Relaxed crystal structures

UCo3 (Pm-3m), relaxed in r2SCAN:
{"group": "Pm-3m", "cell": {"a": 3.74}, "sites": [["U", "1a", 0, 0, 0], ["Co", "3c", 0, 0.5, 0.5]]}
